Relaxed structures: Ta(110) on TiO2(100) (rutile structure)

The metal film is strained to fit the substrate, and the learned potential PET-MAD placed it. DFT then relaxed the substrate's upper half and the film's two nearest planes, with the rest of the film rigid.

The substrate's slab alone (32 O and 16 Ti atoms), relaxed in r2SCAN+rVV10:
48
Lattice="-4.5833 2.9518 0 -4.5833 -8.8555 0 0 0 28.4751" pbc="T T F"
O -7.551 -5.904 5.5
O -7.551 -2.952 5.5
O -2.967 -2.952 5.5
O -2.967 0 5.5
Ti -7.053 -4.427 6.474
Ti -2.47 -4.427 6.474
Ti -2.47 -1.475 6.474
Ti -2.47 1.476 6.474
O -5.864 -5.904 7.274
O -5.864 -2.952 7.274
O -5.864 -0.001 7.274
O -1.281 -0.001 7.274
O -8.244 -4.428 7.854
O -3.66 -4.428 7.854
O -3.66 -1.476 7.854
O -3.66 1.476 7.854
Ti -4.718 -5.903 8.718
Ti -4.718 -2.951 8.718
Ti -4.718 0.001 8.718
Ti -0.134 0.001 8.718
O -5.48 -7.38 9.639
O -5.48 -4.428 9.639
O -5.48 -1.476 9.639
O -0.897 -1.476 9.639
O -7.781 -5.904 10.172
O -3.198 -5.904 10.172
O -3.198 -2.952 10.172
O -3.198 0 10.172
Ti -7.004 -4.428 11.079
Ti -2.421 -4.428 11.079
Ti -2.421 -1.476 11.079
Ti -2.421 1.476 11.079
O -5.937 -5.904 11.932
O -5.937 -2.952 11.932
O -5.937 0 11.932
O -1.354 0 11.932
O -8.14 -4.428 12.531
O -3.557 -4.428 12.531
O -3.557 -1.476 12.531
O -3.557 1.476 12.531
Ti -4.754 -5.904 13.32
Ti -4.754 -2.952 13.32
Ti -4.754 0 13.32
Ti -0.171 0 13.32
O -5.258 -7.38 14.29
O -5.258 -4.428 14.29
O -5.258 -1.476 14.29
O -5.258 1.476 14.29

The strained film alone (28 Ta atoms), relaxed in r2SCAN+rVV10:
28
Lattice="-4.5833 2.9518 0 -4.5833 -8.8555 0 0 0 28.4751" pbc="T T F"
Ta -5.135 -7.464 16.723
Ta -3.171 -5.355 16.723
Ta -6.445 -4.934 16.723
Ta -4.481 -2.825 16.723
Ta -2.516 -0.717 16.723
Ta -5.79 -0.295 16.723
Ta -3.826 1.813 16.723
Ta -6.775 -7.255 18.942
Ta -4.81 -5.146 18.942
Ta -8.084 -4.724 18.942
Ta -2.846 -3.038 18.942
Ta -6.12 -2.616 18.942
Ta -0.882 -0.929 18.942
Ta -4.156 -0.508 18.942
Ta -5.138 -7.467 21.231
Ta -3.174 -5.358 21.231
Ta -6.448 -4.937 21.231
Ta -4.483 -2.828 21.231
Ta -2.519 -0.72 21.231
Ta -5.793 -0.298 21.231
Ta -3.829 1.81 21.231
Ta -6.775 -7.256 23.561
Ta -4.811 -5.148 23.561
Ta -8.085 -4.726 23.561
Ta -2.846 -3.039 23.561
Ta -6.12 -2.617 23.561
Ta -0.882 -0.931 23.561
Ta -4.156 -0.509 23.561
